Relaxed crystal structures

Mg38GeO40 (I4/m), relaxed in HSE06:
{"group": "I4/m", "cell": {"a": 13.281, "c": 8.406}, "sites": [["Ge", "2a", 0, 0, 0], ["Mg", "4c", 0, 0.5, 0], ["Mg", "8f", 0.25, 0.25, 0.25], ["Mg", "16i", 0.1489, 0.95, 0.2604], ["Mg", "8h", 0.2008, 0.1003, 0], ["Mg", "8h", 0.195, 0.0969, 0.5], ["Mg", "8h", 0.3026, 0.8983, 0], ["Mg", "8h", 0.3014, 0.8988, 0.5], ["Mg", "16i", 0.3494, 0.0492, 0.2513], ["O", "4e", 0, 0, 0.2189], ["O", "4d", 0, 0.5, 0.25], ["O", "8h", 0.2476, 0.2486, 0], ["O", "8h", 0.1404, 0.9532, 0], ["O", "8h", 0.1588, 0.9464, 0.5], ["O", "16i", 0.1989, 0.0991, 0.2498], ["O", "16i", 0.3003, 0.8994, 0.2472], ["O", "8h", 0.3482, 0.0491, 0], ["O", "8h", 0.351, 0.0491, 0.5]]}

Mg38GeO40 (P2/m), relaxed in HSE06:
{"group": "P2/m", "cell": {"a": 8.395, "b": 8.407, "c": 10.707, "beta": 101.3}, "sites": [["Ge", "1a", 0, 0, 0], ["Mg", "1d", 0.5, 0, 0], ["Mg", "1e", 0.5, 0.5, 0], ["Mg", "4o", 0.2479, 0.2605, 0.0001], ["Mg", "4o", 0.0498, 0.2606, 0.1988], ["Mg", "2m", 0.3017, 0, 0.2012], ["Mg", "2n", 0.293, 0.5, 0.1956], ["Mg", "2m", 0.7988, 0, 0.2009], ["Mg", "2n", 0.8048, 0.5, 0.1955], ["Mg", "4o", 0.5497, 0.2525, 0.1992], ["Mg", "2m", 0.1008, 0, 0.4026], ["Mg", "2n", 0.1011, 0.5, 0.402], ["Mg", "4o", 0.3497, 0.2515, 0.3998], ["Mg", "2m", 0.5997, 0, 0.3997], ["Mg", "2n", 0.5991, 0.5, 0.3987], ["Mg", "4o", 0.8501, 0.2511, 0.3991], ["O", "2i", 0, 0.2186, 0], ["O", "2j", 0.5, 0.2435, 0], ["O", "2m", 0.2343, 0, 0], ["O", "2n", 0.2635, 0.5, 0.0001], ["O", "2m", 0.0469, 0, 0.1872], ["O", "2n", 0.053, 0.5, 0.2118], ["O", "4o", 0.2983, 0.2488, 0.1989], ["O", "4o", 0.8011, 0.2489, 0.1987], ["O", "2m", 0.5493, 0, 0.1975], ["O", "2n", 0.5504, 0.5, 0.2016], ["O", "4o", 0.1001, 0.246, 0.4001], ["O", "2m", 0.3485, 0, 0.3989], ["O", "2n", 0.3512, 0.5, 0.4012], ["O", "4o", 0.5998, 0.2481, 0.3994], ["O", "2m", 0.8507, 0, 0.3977], ["O", "2n", 0.8493, 0.5, 0.401]]}

Mg38GeO40 (P2/m), relaxed in r2SCAN:
{"group": "P2/m", "cell": {"a": 8.401, "b": 8.412, "c": 10.714, "beta": 101.3}, "sites": [["Ge", "1a", 0, 0, 0], ["Mg", "1d", 0.5, 0, 0], ["Mg", "1e", 0.5, 0.5, 0], ["Mg", "4o", 0.2479, 0.2605, 0.0001], ["Mg", "4o", 0.0498, 0.2606, 0.1988], ["Mg", "2m", 0.3019, 0, 0.2013], ["Mg", "2n", 0.293, 0.5, 0.1956], ["Mg", "2m", 0.7987, 0, 0.201], ["Mg", "2n", 0.8048, 0.5, 0.1954], ["Mg", "4o", 0.5497, 0.2525, 0.1993], ["Mg", "2m", 0.1008, 0, 0.4024], ["Mg", "2n", 0.1011, 0.5, 0.4021], ["Mg", "4o", 0.3497, 0.2515, 0.3998], ["Mg", "2m", 0.5998, 0, 0.3998], ["Mg", "2n", 0.5991, 0.5, 0.3987], ["Mg", "4o", 0.8501, 0.2511, 0.3991], ["O", "2i", 0, 0.2191, 0], ["O", "2j", 0.5, 0.2438, 0], ["O", "2m", 0.235, 0, 0], ["O", "2n", 0.2633, 0.5, 0.0001], ["O", "2m", 0.047, 0, 0.1879], ["O", "2n", 0.0529, 0.5, 0.2117], ["O", "4o", 0.2984, 0.2488, 0.1989], ["O", "4o", 0.8011, 0.2489, 0.1987], ["O", "2m", 0.5493, 0, 0.1976], ["O", "2n", 0.5504, 0.5, 0.2015], ["O", "4o", 0.1001, 0.2461, 0.4001], ["O", "2m", 0.3485, 0, 0.399], ["O", "2n", 0.3512, 0.5, 0.4011], ["O", "4o", 0.5998, 0.2482, 0.3994], ["O", "2m", 0.8507, 0, 0.3978], ["O", "2n", 0.8493, 0.5, 0.4009]]}

Mg38GeO40 (Cmmm), relaxed in HSE06:
{"group": "Cmmm", "cell": {"a": 5.94, "b": 29.677, "c": 8.408}, "sites": [["Ge", "2a", 0, 0, 0], ["Mg", "2b", 0.5, 0, 0], ["Mg", "2c", 0.5, 0, 0.5], ["Mg", "16r", 0.249, 0.0496, 0.262], ["Mg", "4i", 0, 0.1006, 0], ["Mg", "4j", 0, 0.0973, 0.5], ["Mg", "4i", 0, 0.3989, 0], ["Mg", "4j", 0, 0.3993, 0.5], ["Mg", "16r", 0.2495, 0.1498, 0.251], ["Mg", "4i", 0, 0.2001, 0], ["Mg", "4j", 0, 0.1996, 0.5], ["Mg", "4i", 0, 0.2999, 0], ["Mg", "4j", 0, 0.2998, 0.5], ["Mg", "8m", 0.25, 0.25, 0.2502], ["O", "4k", 0, 0, 0.2177], ["O", "4l", 0, 0.5, 0.248], ["O", "8p", 0.2363, 0.0469, 0], ["O", "8q", 0.2623, 0.0528, 0.5], ["O", "8n", 0, 0.0994, 0.2487], ["O", "8n", 0, 0.4002, 0.2429], ["O", "8p", 0.2491, 0.1495, 0], ["O", "8q", 0.2503, 0.1505, 0.5], ["O", "8n", 0, 0.1999, 0.2493], ["O", "8n", 0, 0.3001, 0.2492], ["O", "4e", 0.25, 0.25, 0], ["O", "4f", 0.25, 0.25, 0.5]]}

Mg38GeO40 (P1), relaxed in HSE06:
{"group": "P1", "cell": {"a": 6.635, "b": 7.852, "c": 14.249, "alpha": 94.63, "beta": 90.06, "gamma": 90.13}, "sites": [["Ge", "1a", -0.0096, 0.0042, 0.0021], ["Mg", "1a", 0.2127, 0.3004, 0.1003], ["Mg", "1a", 0.5038, 0.4913, 0.0018], ["Mg", "1a", 0.101, 0.6459, 0.0505], ["Mg", "1a", 0.6936, 0.8049, 0.1019], ["Mg", "1a", 0.7913, 0.4464, 0.1486], ["Mg", "1a", 0.3109, 0.9555, 0.1499], ["Mg", "1a", 0.3991, 0.6027, 0.201], ["Mg", "1a", 0.8904, 0.1012, 0.1986], ["Mg", "1a", -0.002, 0.7473, 0.2523], ["Mg", "1a", 0.5025, 0.2473, 0.2443], ["Mg", "1a", 0.5997, 0.8997, 0.3015], ["Mg", "1a", 0.1008, 0.3988, 0.2988], ["Mg", "1a", 0.2003, 0.0502, 0.3489], ["Mg", "1a", 0.6986, 0.5486, 0.3494], ["Mg", "1a", 0.7993, 0.1991, 0.3991], ["Mg", "1a", 0.2992, 0.6993, 0.4003], ["Mg", "1a", 0.4, 0.3492, 0.4488], ["Mg", "1a", 0.9002, 0.8499, 0.4502], ["Mg", "1a", -0.0002, 0.4994, 0.4994], ["Mg", "1a", 0.4996, 0.0003, 0.5001], ["Mg", "1a", 0.5999, 0.6499, 0.5499], ["Mg", "1a", 0.1002, 0.1499, 0.5494], ["Mg", "1a", 0.2003, 0.8001, 0.6001], ["Mg", "1a", 0.7, 0.2996, 0.5992], ["Mg", "1a", 0.7998, 0.9501, 0.6505], ["Mg", "1a", 0.3001, 0.45, 0.6495], ["Mg", "1a", 0.4007, 0.1008, 0.7005], ["Mg", "1a", 0.9005, 0.6007, 0.6996], ["Mg", "1a", 0, 0.2524, 0.7482], ["Mg", "1a", 0.5012, 0.7512, 0.7506], ["Mg", "1a", 0.6002, 0.4012, 0.7988], ["Mg", "1a", 0.1001, 0.8989, 0.7996], ["Mg", "1a", 0.2033, 0.5465, 0.8501], ["Mg", "1a", 0.6951, 0.0549, 0.8528], ["Mg", "1a", 0.7998, 0.6945, 0.8991], ["Mg", "1a", 0.3113, 0.2024, 0.9031], ["Mg", "1a", 0.4032, 0.8533, 0.952], ["Mg", "1a", 0.8907, 0.3478, 0.952], ["O", "1a", 0.2626, 0.0625, 0.0203], ["O", "1a", 0.8012, 0.5723, 0.0253], ["O", "1a", 0.9221, 0.2114, 0.0703], ["O", "1a", 0.4, 0.7303, 0.0736], ["O", "1a", 0.4937, 0.3893, 0.1291], ["O", "1a", -0.003, 0.8826, 0.1159], ["O", "1a", 0.095, 0.5268, 0.1742], ["O", "1a", 0.6001, 0.0169, 0.1824], ["O", "1a", 0.7025, 0.676, 0.2257], ["O", "1a", 0.2002, 0.1741, 0.224], ["O", "1a", 0.2947, 0.8238, 0.2746], ["O", "1a", 0.8006, 0.3242, 0.2733], ["O", "1a", 0.9025, 0.9739, 0.3249], ["O", "1a", 0.3988, 0.4757, 0.3261], ["O", "1a", 0.4995, 0.125, 0.3764], ["O", "1a", -0.0009, 0.6238, 0.3757], ["O", "1a", 0.0992, 0.2746, 0.4248], ["O", "1a", 0.5995, 0.7749, 0.4257], ["O", "1a", 0.7, 0.4247, 0.475], ["O", "1a", 0.1999, 0.9247, 0.4759], ["O", "1a", 0.2998, 0.5751, 0.5258], ["O", "1a", 0.8006, 0.0746, 0.5253], ["O", "1a", 0.9002, 0.7252, 0.5756], ["O", "1a", 0.3998, 0.225, 0.5756], ["O", "1a", 0.4994, 0.8754, 0.626], ["O", "1a", -0.0001, 0.3755, 0.6247], ["O", "1a", 0.1002, 0.0259, 0.6771], ["O", "1a", 0.6, 0.5251, 0.6754], ["O", "1a", 0.703, 0.1747, 0.7247], ["O", "1a", 0.2004, 0.6757, 0.7266], ["O", "1a", 0.2967, 0.3236, 0.7747], ["O", "1a", 0.8008, 0.8251, 0.7752], ["O", "1a", 0.9043, 0.475, 0.8249], ["O", "1a", 0.401, 0.9756, 0.8275], ["O", "1a", 0.4988, 0.6301, 0.8756], ["O", "1a", -0.0025, 0.1161, 0.8831], ["O", "1a", 0.094, 0.7861, 0.929], ["O", "1a", 0.6005, 0.2826, 0.9169], ["O", "1a", 0.7301, 0.9197, 0.9734], ["O", "1a", 0.2007, 0.4255, 0.9742]]}

Mg38GeO40 (P1), relaxed in HSE06:
{"group": "P1", "cell": {"a": 6.636, "b": 7.847, "c": 14.854, "alpha": 98.71, "beta": 92.58, "gamma": 75.45}, "sites": [["Ge", "1a", 0.989, 0.0048, 0.0006], ["Mg", "1a", 0.1123, 0.3503, 0.0503], ["Mg", "1a", 0.6444, 0.5211, 0.0743], ["Mg", "1a", 0.1978, 0.7016, 0.1009], ["Mg", "1a", 0.7413, 0.8814, 0.1252], ["Mg", "1a", 0.3092, 0.0561, 0.1491], ["Mg", "1a", 0.84, 0.2256, 0.1731], ["Mg", "1a", 0.4041, 0.3942, 0.1949], ["Mg", "1a", 0.9501, 0.5745, 0.2235], ["Mg", "1a", 0.4991, 0.7507, 0.2493], ["Mg", "1a", 0.0492, 0.9255, 0.2775], ["Mg", "1a", 0.5992, 0.1007, 0.3011], ["Mg", "1a", 0.1502, 0.2753, 0.3238], ["Mg", "1a", 0.6993, 0.4494, 0.3491], ["Mg", "1a", 0.2503, 0.624, 0.374], ["Mg", "1a", 0.8, 0.7989, 0.3996], ["Mg", "1a", 0.3495, 0.9749, 0.4249], ["Mg", "1a", 0.9001, 0.1506, 0.45], ["Mg", "1a", 0.4493, 0.3257, 0.4749], ["Mg", "1a", 0.0001, 0.4999, 0.4996], ["Mg", "1a", 0.55, 0.6748, 0.5248], ["Mg", "1a", 0.1, 0.8496, 0.5498], ["Mg", "1a", 0.6502, 0.0243, 0.5745], ["Mg", "1a", 0.1998, 0.2, 0.5998], ["Mg", "1a", 0.7505, 0.3756, 0.625], ["Mg", "1a", 0.2998, 0.5505, 0.6503], ["Mg", "1a", 0.8498, 0.7248, 0.6756], ["Mg", "1a", 0.4006, 0.9005, 0.7004], ["Mg", "1a", 0.9494, 0.076, 0.7232], ["Mg", "1a", 0.5002, 0.2502, 0.7487], ["Mg", "1a", 0.0512, 0.4241, 0.7756], ["Mg", "1a", 0.6009, 0.5994, 0.8006], ["Mg", "1a", 0.151, 0.7722, 0.8249], ["Mg", "1a", 0.6939, 0.955, 0.8517], ["Mg", "1a", 0.2602, 0.1279, 0.8772], ["Mg", "1a", 0.7925, 0.2983, 0.9014], ["Mg", "1a", 0.361, 0.4601, 0.9271], ["Mg", "1a", 0.9028, 0.6437, 0.9502], ["Mg", "1a", 0.451, 0.83, 0.9764], ["O", "1a", 0.2419, 0.074, 0.0102], ["O", "1a", 0.8511, 0.2466, 0.0345], ["O", "1a", 0.3645, 0.4554, 0.0634], ["O", "1a", 0.9205, 0.6116, 0.0871], ["O", "1a", 0.4738, 0.7931, 0.1111], ["O", "1a", 0.0193, 0.9654, 0.1282], ["O", "1a", 0.5767, 0.1355, 0.1706], ["O", "1a", 0.1259, 0.3117, 0.1867], ["O", "1a", 0.6745, 0.4869, 0.2106], ["O", "1a", 0.2225, 0.6669, 0.2373], ["O", "1a", 0.7769, 0.8366, 0.2624], ["O", "1a", 0.3211, 0.0115, 0.2872], ["O", "1a", 0.8774, 0.1866, 0.3123], ["O", "1a", 0.4241, 0.3644, 0.3384], ["O", "1a", 0.9744, 0.5371, 0.362], ["O", "1a", 0.5251, 0.7125, 0.3871], ["O", "1a", 0.0747, 0.8873, 0.4132], ["O", "1a", 0.6247, 0.0624, 0.4376], ["O", "1a", 0.1752, 0.2375, 0.4627], ["O", "1a", 0.725, 0.4126, 0.4877], ["O", "1a", 0.2747, 0.5882, 0.5131], ["O", "1a", 0.8252, 0.762, 0.5376], ["O", "1a", 0.3752, 0.9374, 0.5628], ["O", "1a", 0.9247, 0.1126, 0.5872], ["O", "1a", 0.475, 0.2877, 0.6128], ["O", "1a", 0.0256, 0.4627, 0.6378], ["O", "1a", 0.5745, 0.6377, 0.6632], ["O", "1a", 0.1246, 0.8145, 0.6892], ["O", "1a", 0.6779, 0.9861, 0.7122], ["O", "1a", 0.2223, 0.1605, 0.7376], ["O", "1a", 0.7781, 0.3363, 0.7627], ["O", "1a", 0.3244, 0.5151, 0.7886], ["O", "1a", 0.8751, 0.687, 0.8129], ["O", "1a", 0.4263, 0.8631, 0.84], ["O", "1a", 0.9745, 0.0349, 0.8708], ["O", "1a", 0.5255, 0.2124, 0.8788], ["O", "1a", 0.0781, 0.3869, 0.9126], ["O", "1a", 0.6242, 0.5631, 0.9386], ["O", "1a", 0.1614, 0.7571, 0.9647], ["O", "1a", 0.7549, 0.9069, 0.9864]]}

Mg38GeO40 (Pm), relaxed in HSE06:
{"group": "Pm", "cell": {"a": 6.637, "b": 16.813, "c": 6.629, "beta": 90.12}, "sites": [["Ge", "1a", 0.9894, 0, 0.0041], ["Mg", "1a", 0.2171, 0, 0.3944], ["Mg", "1a", 0.7923, 0, 0.5859], ["Mg", "1a", 0.4025, 0, 0.8091], ["Mg", "2c", 0.3108, 0.1241, 0.1048], ["Mg", "2c", 0.8907, 0.1237, 0.2991], ["Mg", "2c", 0.5038, 0.1218, 0.4932], ["Mg", "2c", 0.1012, 0.1246, 0.6963], ["Mg", "2c", 0.6939, 0.124, 0.9065], ["Mg", "2c", -0.0003, 0.2517, 0.0005], ["Mg", "2c", 0.5998, 0.2509, 0.2009], ["Mg", "2c", 0.2008, 0.2491, 0.3999], ["Mg", "2c", 0.7991, 0.2491, 0.5994], ["Mg", "2c", 0.4008, 0.2491, 0.8001], ["Mg", "2c", 0.2997, 0.375, 0.1002], ["Mg", "2c", 0.9005, 0.375, 0.3007], ["Mg", "2c", 0.4998, 0.3747, 0.5009], ["Mg", "2c", 0.1002, 0.3748, 0.6998], ["Mg", "2c", 0.6998, 0.375, 0.8993], ["Mg", "1b", -0.0001, 0.5, 0], ["Mg", "1b", 0.6, 0.5, 0.2002], ["Mg", "1b", 0.2003, 0.5, 0.4004], ["Mg", "1b", 0.8002, 0.5, 0.6], ["Mg", "1b", 0.3998, 0.5, 0.8003], ["O", "1a", 0.2621, 0, 0.0833], ["O", "1a", 0.9232, 0, 0.2845], ["O", "1a", 0.4929, 0, 0.523], ["O", "1a", 0.0902, 0, 0.7176], ["O", "1a", 0.7296, 0, 0.8952], ["O", "2c", 0.997, 0.1167, -0.0005], ["O", "2c", 0.6, 0.1323, 0.1997], ["O", "2c", 0.201, 0.1237, 0.3999], ["O", "2c", 0.8014, 0.1238, 0.5977], ["O", "2c", 0.3999, 0.124, 0.8044], ["O", "2c", 0.2958, 0.2498, 0.0987], ["O", "2c", 0.903, 0.2498, 0.2989], ["O", "2c", 0.4991, 0.2503, 0.5024], ["O", "2c", 0.0992, 0.2485, 0.7021], ["O", "2c", 0.703, 0.2498, 0.8988], ["O", "2c", -0.0002, 0.3754, -0.0002], ["O", "2c", 0.5999, 0.3749, 0.2], ["O", "2c", 0.2001, 0.3748, 0.4006], ["O", "2c", 0.8006, 0.3748, 0.5998], ["O", "2c", 0.3997, 0.3748, 0.8007], ["O", "1b", 0.3, 0.5, 0.1004], ["O", "1b", 0.9001, 0.5, 0.3001], ["O", "1b", 0.5002, 0.5, 0.5003], ["O", "1b", 0.1001, 0.5, 0.7], ["O", "1b", 0.6998, 0.5, 0.8999]]}
